Relaxed point defects in In4AsP3 (Amm2)

Each is one defect in a periodic cell, named by the atoms that it adds and removes. Nearby atoms may have rearranged, and its site needn't be the most stable one. Unless it was free, the lattice is the bulk crystal's, which may come from another functional.

One interstitial P atom (As6In24P19, charge +2, atomic moments summing to 0.5 μB), loosely relaxed in r2SCAN+rVV10:
49
Lattice="8.391 -4.1958 5.935 8.391 -4.1958 -5.935 8.391 8.3916 0" pbc="T T T"
P 8.35 -2.111 -4.488
P 12.581 -2.004 -4.475
P 16.818 2.095 -4.501
P 12.554 1.999 -4.443
P 13.014 -0.028 -3.397
In 14.838 -2.306 -3.004
In 10.41 -2.19 -3.023
In 6.263 -2.098 -3.027
In 18.889 2.127 -3.006
In 10.384 2.18 -2.989
In 14.812 2.305 -3.007
As 10.489 -0.011 -1.561
As 14.695 0.009 -1.568
P 14.656 -4.273 -1.466
P 10.471 -4.22 -1.507
As 6.317 0.035 -1.534
As 18.891 -0.038 -1.532
P 10.441 4.224 -1.494
P 14.662 4.274 -1.471
In 8.385 -4.179 -0.037
In 12.543 -4.235 -0.024
In 16.763 -4.223 -0.012
In 4.218 -0.083 -0.036
In 0.01 0 0.005
In 8.41 -0.038 -0.008
In 12.568 -0.016 0.03
In 21.011 0.018 -0.022
In 8.342 4.198 -0.029
In 12.541 4.194 -0.04
In 16.871 0.01 0.071
P 8.367 -2.11 1.445
P 12.561 -2.128 1.431
P 16.733 -2.112 1.429
P 8.419 2.086 1.393
P 12.585 2.1 1.424
P 16.781 2.124 1.437
P 20.948 2.066 1.474
P 12.581 6.278 1.468
In 6.289 -2.086 2.907
In 10.462 -2.07 2.861
In 14.644 -2.059 2.877
In 10.49 2.059 2.858
In 14.678 2.079 2.859
In 18.857 2.074 2.93
P 10.383 -0.003 4.346
P 14.708 0.015 4.349
As 10.497 -4.161 4.414
As 14.71 4.171 4.401
In 12.541 0.004 5.602

One interstitial P atom (As6In24P19, charge -2, atomic moments summing to 0.5 μB), loosely relaxed in r2SCAN+rVV10:
49
Lattice="8.391 -4.1958 5.935 8.391 -4.1958 -5.935 8.391 8.3916 0" pbc="T T T"
In 8.382 -4.191 -5.927
P 8.464 -2.11 -4.46
P 16.76 2.126 -4.454
P 12.592 2.096 -4.261
P 12.591 -0.12 -4.172
P 12.619 -3.325 -3.685
In 10.637 -1.884 -3.127
In 14.552 -1.84 -3.126
In 18.933 2.295 -3.057
In 6.335 -2.148 -3.038
In 10.47 2.222 -2.865
In 14.729 2.234 -2.899
As 6.319 0.034 -1.618
As 18.899 0.087 -1.563
P 10.431 -4.08 -1.481
P 14.754 -4.053 -1.47
As 10.417 0.066 -1.383
As 14.758 0.093 -1.385
P 10.477 4.289 -1.438
P 14.693 4.265 -1.428
In 12.592 -4.241 -0.1
In 4.177 0.194 -0.143
In 16.823 -4.26 -0.048
In 8.41 -4.203 0.01
In 20.983 -0.13 -0.009
In 12.586 -0.043 0.041
In 12.577 4.146 0.023
In 8.338 4.249 -0.037
In 8.289 0.036 0.077
In 16.873 0.019 0.079
P 12.563 6.301 1.316
P 16.926 -2.137 1.419
P 21.017 2.023 1.417
P 12.587 -2.158 1.452
P 8.264 -2.091 1.451
P 12.562 2.058 1.478
P 16.815 2.115 1.499
P 8.311 2.178 1.453
In 10.396 -2.019 2.792
In 14.792 -2.044 2.771
In 6.162 -1.883 2.922
In 10.43 2.123 2.894
In 14.681 2.121 2.894
In 18.942 2.076 2.904
As 10.432 -4.151 4.331
P 10.441 0.01 4.299
P 14.762 0.005 4.279
As 14.675 4.276 4.382
In 12.605 -0.878 5.364

In in place of one As atom (As5In25P18, charge +2), relaxed in r2SCAN+rVV10:
48
Lattice="8.391 -4.1958 5.935 8.391 -4.1958 -5.935 8.391 8.3916 0" pbc="T T T"
In 16.904 4.106 -5.662
P 8.37 -2.051 -4.464
P 12.566 2.079 -4.534
P 12.532 -2.016 -4.443
P 16.77 1.977 -4.398
In 10.458 2.136 -3.105
In 6.232 -2.145 -3.049
In 10.439 -2.078 -2.981
In 14.687 -2.117 -3.035
In 14.626 2.118 -3.047
In 18.844 2.046 -2.934
P 10.457 -4.197 -1.564
P 14.685 -4.19 -1.565
As 5.972 0.014 -1.576
P 10.463 4.229 -1.558
P 14.629 4.191 -1.572
As 18.903 -0.097 -1.477
As 14.66 0.018 -1.546
As 10.378 0.078 -1.527
In 8.348 -4.164 -0.137
In 16.765 -4.203 -0.087
In 12.568 -4.149 -0.144
In 21.094 -0.047 -0.057
In 8.196 0.086 -0.09
In 12.544 0.115 -0.065
In 8.348 4.205 -0.089
In 12.568 4.205 -0.077
In 16.764 -0.047 -0.004
In 4.198 -0.065 0.386
P 12.601 -6.266 1.325
P 8.296 -2.038 1.283
P 12.622 -2.016 1.256
P 16.725 -2.127 1.438
P 8.337 2.127 1.395
P 12.554 2.147 1.441
P 16.711 2.139 1.369
P 12.579 6.159 1.583
In 10.482 -1.931 2.541
In 18.861 1.801 2.595
In 6.369 -2.081 2.932
In 14.595 -2.033 2.853
In 10.438 2.015 2.86
In 14.649 2.061 2.894
In 10.564 -4.081 4.228
P 10.456 -0.067 4.354
P 14.65 0.002 4.38
As 14.918 4.178 4.427
In 12.548 -0.005 5.823

In in place of one As atom (As5In25P18, charge +4), relaxed in r2SCAN+rVV10:
48
Lattice="8.391 -4.1958 5.935 8.391 -4.1958 -5.935 8.391 8.3916 0" pbc="T T T"
In 16.521 4.191 -5.595
P 8.414 -2.01 -4.49
P 12.544 -2.039 -4.511
P 16.791 2.015 -4.463
P 12.604 2.08 -4.479
In 14.672 -2.112 -3.062
In 6.32 -2.168 -3.012
In 10.492 -2.133 -3.014
In 10.502 2.069 -3.037
In 14.674 2.107 -3.016
In 18.88 2.138 -3.012
P 10.492 -4.194 -1.55
As 6.269 -0.012 -1.567
P 14.656 -4.15 -1.543
As 10.503 -0.027 -1.513
As 14.701 -0.008 -1.528
As 18.924 0.007 -1.529
P 10.495 4.132 -1.495
P 14.679 4.174 -1.54
In 16.787 4.177 -0.152
In 12.562 -4.166 -0.1
In 16.721 -4.145 -0.075
In 8.372 4.162 -0.073
In 12.613 4.167 -0.065
In 16.814 -0.066 -0.027
In 8.394 0.045 -0.015
In 12.616 0.036 -0.009
In 20.979 -0.031 0.045
In 4.412 0.024 0.183
P 12.674 -6.251 1.386
P 8.363 -2.154 1.445
P 12.657 -2.105 1.406
P 8.378 2.106 1.442
P 12.568 2.112 1.436
P 12.531 6.264 1.404
P 16.798 -2.105 1.464
P 16.787 2.133 1.457
In 10.586 -1.665 2.683
In 18.998 1.664 2.677
In 6.22 -1.963 2.884
In 14.716 -2.038 2.907
In 14.619 1.976 2.887
In 10.471 2.084 2.884
In 9.085 -4.204 3.379
As 14.724 4.214 4.331
P 14.678 -0.014 4.423
P 10.465 0.06 4.46
In 12.595 0.036 5.871

In in place of one As atom (As5In25P18, charge -2), loosely relaxed in r2SCAN+rVV10:
48
Lattice="8.391 -4.1958 5.935 8.391 -4.1958 -5.935 8.391 8.3916 0" pbc="T T T"
P 8.315 -2.06 -4.454
P 12.6 -2.061 -4.469
P 12.563 2.09 -4.522
P 16.736 2.089 -4.489
In 10.463 -2.146 -3.078
In 14.691 -2.143 -3.051
In 10.465 2.079 -3.063
In 14.659 2.147 -3.053
In 18.867 2.147 -3.083
In 6.214 -2.072 -3.027
P 10.471 -4.195 -1.552
As 10.47 -0.034 -1.554
As 14.638 0.002 -1.58
As 18.81 0.03 -1.565
P 10.472 4.13 -1.584
P 14.655 4.221 -1.554
P 14.685 -4.212 -1.548
As 6.252 0.047 -1.512
In 8.365 -4.18 -0.066
In 12.576 -4.198 -0.068
In 16.782 -4.212 -0.065
In 20.916 -0.028 -0.058
In 8.387 4.223 -0.088
In 12.551 4.221 -0.077
In 16.726 -8.363 0.025
In 8.357 0.023 -0.048
In 12.569 0.004 -0.035
In 16.709 -0.03 -0.049
In 4.143 0 0.051
P 16.734 2.06 1.343
P 8.369 -2.059 1.38
P 12.575 -2.073 1.378
P 16.754 -2.109 1.412
P 8.381 2.122 1.402
P 12.565 2.111 1.397
P 20.967 2.059 1.356
P 12.627 6.263 1.478
In 18.847 2.016 2.822
In 14.679 2.057 2.847
In 6.326 -2.125 2.914
In 14.646 -2.071 2.865
In 10.476 -2.03 2.883
In 10.476 2.106 2.868
In 10.446 -4.224 4.367
P 14.668 0.001 4.373
P 10.478 0.076 4.377
As 14.628 4.137 4.406
In 12.568 -0.009 5.862

In in place of one As atom (As5In25P18, charge +3, atomic moments summing to 0.5 μB), relaxed in r2SCAN+rVV10:
48
Lattice="8.391 -4.1958 5.935 8.391 -4.1958 -5.935 8.391 8.3916 0" pbc="T T T"
In 16.689 4.141 -5.696
P 8.388 -2.047 -4.494
P 12.534 -2.023 -4.475
P 12.564 2.079 -4.52
P 16.779 2 -4.448
In 6.258 -2.175 -3.051
In 10.459 2.104 -3.092
In 14.637 2.116 -3.055
In 10.453 -2.117 -2.998
In 14.683 -2.115 -3.038
In 18.846 2.084 -2.971
P 10.455 -4.202 -1.556
P 14.659 -4.178 -1.556
As 6.103 0.004 -1.603
P 14.655 4.176 -1.564
As 18.886 -0.054 -1.502
As 10.413 0.031 -1.538
As 14.664 0.013 -1.543
P 10.47 4.179 -1.539
In 12.55 -4.165 -0.124
In 16.735 -4.18 -0.089
In 8.275 0.061 -0.06
In 12.554 0.087 -0.052
In 8.35 4.182 -0.093
In 12.585 4.183 -0.087
In 16.754 4.203 -0.12
In 16.768 -0.04 -0.005
In 21.03 -0.039 -0.027
In 4.366 -0.036 0.331
P 8.293 -2.075 1.33
P 12.606 -2.054 1.318
P 12.594 -6.258 1.368
P 16.736 -2.119 1.437
P 8.34 2.119 1.405
P 12.552 2.131 1.433
P 16.718 2.133 1.398
P 12.558 6.192 1.513
In 10.461 -1.787 2.572
In 18.854 1.74 2.629
In 6.315 -2.046 2.922
In 14.627 -2.02 2.858
In 14.634 2.038 2.885
In 10.442 2.053 2.856
In 10.561 -4.104 4.235
P 10.449 -0.007 4.392
P 14.653 0.002 4.385
As 14.796 4.193 4.38
In 12.564 0.012 5.829

In in place of one As atom (As5In25P18, charge +1, atomic moments summing to 0.6 μB), loosely relaxed in r2SCAN+rVV10:
48
Lattice="8.391 -4.1958 5.935 8.391 -4.1958 -5.935 8.391 8.3916 0" pbc="T T T"
In 8.576 -4.222 -5.664
P 12.574 2.076 -4.535
P 8.353 -2.022 -4.433
P 12.522 -2.004 -4.433
P 16.771 2.004 -4.426
In 10.455 2.114 -3.108
In 14.639 2.132 -3.05
In 6.203 -2.13 -3.048
In 10.433 -2.07 -2.963
In 14.674 -2.116 -3.036
In 18.838 2.057 -2.945
P 10.455 -4.196 -1.557
P 14.672 -4.195 -1.566
As 5.938 0.02 -1.557
As 14.667 0.019 -1.554
P 10.463 4.172 -1.573
P 14.639 4.201 -1.562
As 18.922 -0.081 -1.493
As 10.373 0.072 -1.505
In 12.563 -4.174 -0.114
In 16.76 -4.201 -0.091
In 21.137 -0.066 -0.09
In 8.174 0.073 -0.085
In 12.555 0.093 -0.059
In 8.359 4.208 -0.102
In 12.553 4.191 -0.092
In 16.743 4.21 -0.107
In 16.778 -0.052 -0.017
In 4.112 -0.04 0.375
P 8.309 -2.039 1.303
P 12.589 -2.03 1.283
P 21.003 2.066 1.292
P 16.718 -2.131 1.432
P 8.327 2.13 1.392
P 12.571 2.14 1.438
P 16.742 2.093 1.351
P 12.567 6.165 1.559
In 10.467 -1.912 2.643
In 18.894 1.865 2.676
In 10.441 2.054 2.839
In 6.352 -2.089 2.921
In 14.588 -2.041 2.85
In 14.69 2.054 2.867
In 10.547 -4.159 4.169
P 10.451 0.008 4.354
P 14.65 0.001 4.372
As 14.965 4.164 4.405
In 12.547 0.002 5.82

In in place of one As atom (As5In25P18, charge -1, atomic moments summing to 0.6 μB), loosely relaxed in r2SCAN+rVV10:
48
Lattice="8.391 -4.1958 5.935 8.391 -4.1958 -5.935 8.391 8.3916 0" pbc="T T T"
In 8.47 -4.158 -5.773
P 12.548 -2.035 -4.459
P 12.567 2.087 -4.532
P 16.737 2.058 -4.465
P 8.319 -2.017 -4.426
In 14.671 -2.135 -3.056
In 10.453 2.08 -3.093
In 6.191 -2.101 -3.033
In 10.441 -2.112 -3.017
In 14.64 2.142 -3.045
In 18.839 2.117 -3.028
P 14.66 -4.204 -1.559
As 14.662 0.002 -1.574
P 10.463 4.112 -1.584
P 10.457 -4.195 -1.548
As 6.136 0.037 -1.531
As 10.444 0.009 -1.527
As 18.881 -0.012 -1.549
P 14.649 4.212 -1.545
In 12.559 -4.197 -0.071
In 16.76 -4.199 -0.085
In 21.049 -0.053 -0.101
In 8.291 0.033 -0.065
In 8.372 4.219 -0.102
In 12.54 4.192 -0.089
In 16.751 4.206 -0.06
In 12.58 0.032 -0.038
In 16.762 -0.037 -0.047
In 4.128 -0.007 0.172
P 20.986 2.034 1.316
P 16.762 2.057 1.346
P 12.559 -2.059 1.353
P 16.73 -2.117 1.412
P 8.351 -2.048 1.364
P 8.349 2.126 1.389
P 12.578 2.119 1.419
P 12.577 6.227 1.491
In 10.466 -1.974 2.841
In 18.898 1.953 2.799
In 10.455 2.098 2.839
In 14.706 2.053 2.845
In 6.317 -2.101 2.9
In 14.616 -2.056 2.851
In 10.469 -4.22 4.274
P 14.654 0.002 4.369
P 10.458 0.085 4.37
As 14.814 4.154 4.39
In 12.553 0.005 5.84

In in place of one P atom (As6In25P17, charge +2), relaxed in r2SCAN+rVV10:
48
Lattice="8.391 -4.1958 5.935 8.391 -4.1958 -5.935 8.391 8.3916 0" pbc="T T T"
P 12.681 -2.048 -4.656
P 8.337 -2.076 -4.614
P 16.715 2.09 -4.572
P 12.582 2.103 -4.462
In 10.548 -2.116 -3.39
In 18.895 1.909 -3.381
In 6.403 -2.198 -2.971
In 14.642 -2.14 -3.049
In 10.478 2.026 -3.025
In 14.686 2.108 -3.011
As 6.343 -0.02 -1.565
In 10.469 -4.15 -1.514
P 14.512 -4.187 -1.506
As 10.479 -0.163 -1.548
As 14.681 -0.026 -1.534
As 18.879 0.08 -1.546
P 10.515 4.075 -1.471
P 14.849 4.143 -1.472
In 16.712 -4.148 -0.087
In 4.222 0.016 -0.089
In 8.394 4.121 -0.053
In 12.667 4.118 -0.085
In 8.396 -0.041 0.014
In 12.576 -0.027 -0.025
In 16.77 -0.01 -0.004
In 20.974 -0.011 0.019
In 16.745 4.111 0.333
In 12.776 -4.241 0.372
P 4.265 -2.107 1.32
P 16.783 -2.103 1.427
P 12.571 2.069 1.429
P 12.568 -2.036 1.539
P 8.374 2.068 1.457
P 8.353 -2.06 1.558
P 16.759 1.961 1.586
P 21.004 1.983 1.594
In 14.735 -2.057 2.924
In 14.621 1.997 2.929
In 10.476 2.071 2.875
In 6.217 -2.072 2.959
In 10.46 -2.024 2.983
In 18.868 1.953 3.003
As 10.484 -4.222 4.382
P 14.679 -0.019 4.431
P 10.452 0.066 4.434
As 14.634 4.159 4.38
In 12.586 0.082 5.858
In 16.754 4.194 5.861

In in place of one P atom (As6In25P17, charge +4), relaxed in r2SCAN+rVV10:
48
Lattice="8.391 -4.1958 5.935 8.391 -4.1958 -5.935 8.391 8.3916 0" pbc="T T T"
In 8.388 -4.175 -5.914
P 8.389 -2.084 -4.525
P 12.539 -2.039 -4.513
P 12.6 2.092 -4.5
P 16.799 2.126 -4.498
In 6.3 -2.162 -3.139
In 10.446 -2.123 -3.079
In 14.603 -2.088 -3.067
In 14.695 2.063 -3.083
In 18.871 2.107 -3.042
In 10.536 2.151 -3.042
P 10.576 -4.178 -1.58
As 10.568 -0.02 -1.558
P 14.695 -4.096 -1.506
As 6.23 -0.034 -1.549
As 14.698 0 -1.514
As 18.898 0.003 -1.535
P 10.476 4.193 -1.529
P 14.68 4.208 -1.521
In 8.456 0.507 -0.267
In 16.886 3.68 -0.326
In 12.524 4.117 -0.058
In 8.383 4.256 -0.062
In 12.604 -4.214 -0.011
In 16.788 -4.201 -0.04
In 16.803 -0.098 -0.011
In 12.622 0.021 0.023
In 20.97 -0.026 0.005
In 4.103 0.091 0.003
In 6.995 -2.132 0.381
P 4.23 -2.083 1.367
P 12.628 -2.107 1.418
P 12.578 2.095 1.447
P 20.982 2.079 1.41
P 16.835 -2.15 1.45
P 16.79 1.99 1.472
P 8.356 2.215 1.505
In 14.748 -2 2.859
In 14.659 2.017 2.866
In 18.92 2.006 2.864
In 10.497 2.101 2.877
In 10.844 -2.032 3.149
In 5.954 -2.054 3.266
As 10.427 -4.241 4.351
P 14.682 -0.001 4.414
P 10.465 0.07 4.403
As 14.697 4.11 4.422
In 12.585 0.035 5.869

In in place of one P atom (As6In25P17, charge -2), loosely relaxed in r2SCAN+rVV10:
48
Lattice="8.391 -4.1958 5.935 8.391 -4.1958 -5.935 8.391 8.3916 0" pbc="T T T"
In 16.762 4.182 -5.922
P 16.743 2.024 -4.566
P 8.37 -2.069 -4.54
P 12.6 -2.086 -4.53
P 12.581 2.075 -4.502
In 10.478 -2.12 -3.071
In 14.695 2.107 -3.053
In 18.865 2.058 -3.12
In 6.345 -2.223 -2.983
In 14.671 -2.157 -3.046
In 10.495 2.165 -3.024
As 18.88 -0.085 -1.571
In 10.498 -4.248 -1.472
P 14.733 -4.159 -1.486
As 6.312 -0.038 -1.526
As 10.49 0.043 -1.547
As 14.684 -0.021 -1.534
P 14.646 4.112 -1.496
P 10.465 4.21 -1.524
In 16.814 -4.19 -0.07
In 8.37 4.145 -0.074
In 12.564 4.139 -0.077
In 12.674 -4.212 0.046
In 4.206 -0.03 0.019
In 8.409 -0.045 0.023
In 12.576 -0.044 0.008
In 16.799 0.001 -0.003
In 20.955 -0.003 0.008
In 16.701 4.182 0.037
P 16.8 -2.107 1.438
P 8.39 2.075 1.44
P 12.578 2.066 1.439
P 12.61 6.213 1.385
P 8.327 -2.097 1.524
P 12.635 -2.092 1.516
P 21.045 2.05 1.515
P 16.743 2.06 1.498
In 10.484 -2.104 2.891
In 14.722 -2.075 2.928
In 10.487 1.974 2.908
In 14.663 2.025 2.922
In 18.888 2.052 2.882
In 6.234 -2.014 2.952
As 10.488 -4.223 4.414
P 10.522 -0.066 4.417
P 14.682 -0.022 4.417
As 14.665 4.191 4.397
In 12.61 -0.025 5.881

In in place of one P atom (As6In25P17, charge +1, atomic moments summing to 0.5 μB), relaxed in r2SCAN+rVV10:
48
Lattice="8.391 -4.1958 5.935 8.391 -4.1958 -5.935 8.391 8.3916 0" pbc="T T T"
P 8.321 -2.063 -4.607
P 12.646 -2.063 -4.613
P 12.582 2.081 -4.467
P 16.726 2.108 -4.546
In 10.492 -2.182 -3.336
In 18.917 1.971 -3.341
In 6.382 -2.204 -2.96
In 14.642 -2.146 -3.045
In 10.484 2.033 -3.009
In 14.677 2.113 -3.004
As 6.35 -0.017 -1.553
P 14.642 -4.178 -1.506
As 10.485 -0.16 -1.545
As 14.682 -0.025 -1.527
As 18.881 0.089 -1.543
P 10.477 4.105 -1.483
P 14.734 4.142 -1.462
In 10.486 -4.163 -1.424
In 16.775 -4.146 -0.095
In 4.228 0.015 -0.072
In 12.598 4.123 -0.076
In 12.576 -0.059 -0.006
In 8.408 -0.03 0.027
In 16.774 0.013 0.009
In 20.97 -0.015 0.038
In 8.38 4.149 -0.043
In 12.759 -4.301 0.219
In 16.683 4.139 0.224
P 4.278 -2.108 1.341
P 16.806 -2.097 1.424
P 12.557 2.06 1.428
P 8.361 -2.07 1.541
P 12.6 -2.099 1.507
P 8.376 2.088 1.46
P 16.743 2.01 1.565
P 21.021 1.99 1.592
In 10.488 -2.053 2.94
In 14.738 -2.068 2.908
In 14.62 2 2.927
In 10.476 2.075 2.886
In 6.256 -2.053 2.961
In 18.866 1.98 2.965
As 10.483 -4.221 4.394
P 10.494 0.041 4.406
P 14.681 -0.024 4.427
As 14.625 4.163 4.38
In 12.595 0.045 5.862
In 16.743 4.207 5.872

In in place of one P atom (As6In25P17, charge +3, atomic moments summing to 0.5 μB), loosely relaxed in r2SCAN+rVV10:
48
Lattice="8.391 -4.1958 5.935 8.391 -4.1958 -5.935 8.391 8.3916 0" pbc="T T T"
In 16.747 4.199 -5.909
P 8.376 -2.092 -4.519
P 12.546 -2.061 -4.53
P 12.573 2.124 -4.49
P 16.748 2.111 -4.491
In 6.306 -2.107 -3.082
In 10.454 -2.106 -3.091
In 14.623 -2.115 -3.084
In 14.663 2.122 -3.051
In 18.85 2.11 -3.078
In 10.487 2.204 -3.065
P 10.577 -4.179 -1.598
As 10.604 0.035 -1.629
P 14.686 -4.144 -1.542
As 6.25 0.004 -1.529
As 14.692 0.003 -1.545
As 18.877 0.023 -1.53
P 10.47 4.215 -1.518
P 14.705 4.267 -1.457
In 16.917 3.592 -0.362
In 8.525 0.343 -0.219
In 16.761 -4.213 -0.052
In 8.359 4.234 -0.067
In 12.614 -4.235 -0.039
In 16.775 -0.13 -0.02
In 12.618 0.029 0.001
In 20.951 0.003 0.013
In 4.12 0.054 -0.018
In 12.527 4.171 -0.031
In 7.421 -2.171 0.589
P 12.593 -6.298 1.44
P 4.154 -2.071 1.387
P 12.588 -2.106 1.386
P 12.57 2.105 1.436
P 16.776 -2.161 1.451
P 16.776 1.96 1.477
P 8.369 2.175 1.468
In 14.687 -2.028 2.884
In 14.639 2.042 2.881
In 18.907 2.035 2.878
In 10.487 2.117 2.879
In 6.065 -2.098 3.114
In 10.797 -2.01 3.113
As 10.405 -4.208 4.355
P 14.66 0.004 4.402
P 10.461 0.084 4.413
As 14.66 4.125 4.436
In 12.586 0.041 5.89

In in place of one P atom (As6In25P17, charge -1, atomic moments summing to 0.6 μB), loosely relaxed in r2SCAN+rVV10:
48
Lattice="8.391 -4.1958 5.935 8.391 -4.1958 -5.935 8.391 8.3916 0" pbc="T T T"
P 8.334 -2.052 -4.568
P 12.602 -2.075 -4.549
P 12.581 2.065 -4.484
P 16.762 2.078 -4.523
In 10.451 -2.149 -3.162
In 18.934 2.004 -3.17
In 6.353 -2.215 -2.961
In 14.654 -2.148 -3.047
In 10.487 2.125 -3.01
In 14.685 2.112 -3.03
As 10.483 -0.026 -1.551
P 14.744 -4.165 -1.507
As 6.319 -0.023 -1.531
As 14.68 -0.021 -1.53
As 18.88 -0.038 -1.533
P 14.643 4.122 -1.479
P 10.455 4.186 -1.509
In 10.493 -4.219 -1.449
In 16.822 -4.166 -0.084
In 12.554 4.13 -0.073
In 12.728 -4.317 0.048
In 12.57 -0.057 0.002
In 4.209 -0.004 -0.007
In 8.406 -0.026 0.024
In 16.777 0.016 0.015
In 20.97 -0.016 0.036
In 25.148 0.006 -0.005
In 8.373 4.168 -0.046
In 16.681 4.176 0.066
P 16.804 -2.1 1.434
P 12.566 2.058 1.437
P 12.649 6.242 1.372
P 8.347 -2.086 1.513
P 12.614 -2.136 1.469
P 8.382 2.092 1.451
P 16.738 2.061 1.517
P 21.04 2.019 1.554
In 10.492 -2.092 2.89
In 14.712 -2.079 2.904
In 10.481 2.015 2.901
In 14.648 2.019 2.924
In 18.874 2.038 2.905
In 6.269 -2.031 2.952
As 10.484 -4.216 4.41
P 10.526 -0.03 4.399
P 14.685 -0.025 4.419
As 14.652 4.18 4.397
In 12.609 -0.007 5.873

As in place of one In atom (As7In23P18, charge -2), loosely relaxed in r2SCAN+rVV10:
48
Lattice="8.391 -4.1958 5.935 8.391 -4.1958 -5.935 8.391 8.3916 0" pbc="T T T"
In 12.583 -0.013 -5.917
P 8.275 -2.137 -4.561
P 16.746 2.108 -4.55
P 12.653 -2.136 -4.488
P 12.554 2.133 -4.491
As 10.439 -2.841 -3.466
In 18.886 2.401 -3.181
In 14.677 2.139 -3.056
In 6.256 -2.139 -3.045
In 14.743 -2.111 -3.048
In 10.492 2.018 -2.918
As 10.519 -0.388 -1.842
As 6.383 0.02 -1.594
As 18.87 0.147 -1.642
P 14.676 -4.157 -1.507
As 14.686 0.017 -1.52
P 10.491 4.202 -1.526
P 14.686 4.196 -1.514
P 10.49 -4.231 -1.367
In 4.295 0.037 -0.055
In 8.583 0.026 -0.132
In 12.435 0.046 -0.133
In 8.367 -4.157 0.016
In 16.761 -4.187 -0.003
In 12.599 -4.128 0.012
In 16.828 0.034 -0.026
In 20.911 0.035 -0.025
In 8.402 4.176 -0.036
In 12.582 4.179 -0.033
P 12.547 -6.265 1.441
P 4.245 -2.074 1.379
P 16.823 -2.059 1.438
P 8.386 -2.031 1.442
P 12.595 -2.013 1.439
P 8.45 2.066 1.426
P 12.554 2.072 1.436
P 16.74 2.106 1.468
In 6.289 -2.016 2.904
In 10.491 -2.034 2.894
In 14.7 -2.015 2.868
In 14.636 2.034 2.889
In 18.851 2.08 2.905
In 10.499 2.099 2.954
As 14.618 4.193 4.344
As 10.509 -4.169 4.408
P 14.678 0.001 4.441
P 10.485 0.009 4.453
In 16.728 4.208 5.869

As in place of one In atom (As7In23P18, charge -4), relaxed in r2SCAN+rVV10:
48
Lattice="8.391 -4.1958 5.935 8.391 -4.1958 -5.935 8.391 8.3916 0" pbc="T T T"
In 8.615 -4.223 -5.746
In 12.705 -0.252 -5.673
P 16.838 1.959 -4.455
P 12.64 2.069 -4.444
P 11.723 -2.198 -4.211
As 9.441 -2.804 -3.568
In 14.368 -1.954 -3.47
In 6.255 -1.993 -3.055
In 14.741 2.138 -2.981
In 18.943 2.175 -2.953
In 10.579 2.01 -2.888
P 14.678 -3.931 -1.707
As 10.559 -0.334 -1.726
As 14.724 -0.049 -1.555
P 14.793 4.284 -1.558
P 10.632 -4.121 -1.527
As 18.953 -0.027 -1.504
P 10.536 4.197 -1.509
As 6.324 0.049 -1.402
In 16.803 -3.912 -0.249
In 8.548 -4.157 -0.081
In 12.686 -4.199 -0.072
In 12.545 0.013 -0.09
In 12.682 4.242 -0.063
In 8.603 0.012 -0.05
In 16.808 0.037 0.005
In 21.073 -0.029 0.032
In 8.433 4.073 -0.016
In 4.168 0.141 0.164
P 16.143 -6.037 0.851
P 12.656 -2.082 1.448
P 12.654 2.112 1.391
P 16.745 2.143 1.428
P 4.271 -2.089 1.479
P 8.446 -2.082 1.465
P 16.881 -2.023 1.492
P 8.46 2.026 1.492
P 20.914 2.094 1.462
In 14.74 -2.061 2.923
In 10.546 -2.02 2.929
In 10.581 2.043 2.883
In 18.825 2.047 2.882
In 14.666 2.063 2.94
In 6.367 -1.997 3.008
As 10.561 -4.21 4.38
P 10.663 0.035 4.453
P 14.704 -0.018 4.452
As 14.825 4.173 4.465

As in place of one In atom (As7In23P18, charge -6), loosely relaxed in r2SCAN+rVV10:
48
Lattice="8.391 -4.1958 5.935 8.391 -4.1958 -5.935 8.391 8.3916 0" pbc="T T T"
P 8.507 -2.02 -4.486
P 12.555 2.095 -4.522
P 16.845 2.199 -4.467
P 12.641 -2.06 -4.45
In 6.382 -1.897 -3.07
In 14.672 2.225 -3.1
In 14.762 -2.068 -2.985
In 10.487 2.143 -2.994
In 18.972 2.284 -2.976
In 10.57 -2.141 -2.919
P 14.321 4.359 -1.842
P 14.825 -4.26 -1.648
As 14.728 0.102 -1.483
As 18.931 0.089 -1.483
P 10.399 -4.148 -1.389
As 10.42 0.047 -1.433
As 6.455 0.123 -1.42
P 10.487 4.19 -1.429
In 12.656 -4.112 -0.243
In 16.882 -4.17 -0.117
As 15.715 3.341 -0.079
In 4.233 0.014 -0.007
In 12.58 0.009 0.039
In 12.631 4.183 0.027
In 8.371 4.292 -0.019
In 16.85 0.054 0.119
In 21.066 0.073 0.055
In 8.446 -0.196 0.447
P 8.106 -3.021 0.495
P 12.666 -6.144 1.397
P 12.522 -2.133 1.425
P 16.783 -2.128 1.442
P 4.264 -2.094 1.466
P 12.605 2.102 1.543
P 8.455 2.261 1.48
P 16.947 1.973 1.721
In 9.943 -2.082 2.325
In 6.7 -2.104 2.523
In 14.626 -2.04 2.884
In 10.498 2.078 3.01
In 14.771 2.072 2.984
In 19.07 2.099 3.056
As 10.566 -3.988 4.314
P 10.505 -0.134 4.293
As 14.75 4.314 4.372
P 14.643 -0.009 4.471
In 8.489 -4.122 5.903
In 12.484 0.009 5.863
